Relaxed structures from a DFT study of gaseous SF4Cl; name: chlorotetrafluorosulfur

They can include metastable forms and fragments. An ion may have rearranged or come apart. Learned potentials proposed many of the starting structures.

The neutral form of SF4Cl (1 Cl, 4 F and 1 S atoms, doublet), relaxed in ωB97X-D3(BJ):
6
pbc="F F F"
S -0.03 0.139 -0.17
F 0.597 -0.945 -1.195
F 1.182 1.112 -0.513
F -0.614 1.273 0.824
F 0.694 -0.546 1.014
Cl -1.829 -1.033 0.04

The cation of SF4Cl (1 Cl, 4 F and 1 S atoms, charge +1, singlet), relaxed in ωB97X-D3(BJ):
6
pbc="F F F"
S -0.013 0.039 -0.005
F 0.009 0.714 -1.356
F -1.464 -0.438 -0.292
F -0.534 0.87 1.143
F 1.414 0.592 0.27
Cl 0.588 -1.777 0.24

The anion of SF4Cl (1 Cl, 4 F and 1 S atoms, charge -1, singlet), relaxed in ωB97X-D3(BJ):
6
pbc="F F F"
S -0.005 -0.29 0.202
F 0.719 -1.116 -1.097
F 0.49 1.031 -0.496
F -0.52 0.71 1.478
F 1.427 -0.441 0.999
Cl -2.11 0.106 -1.087
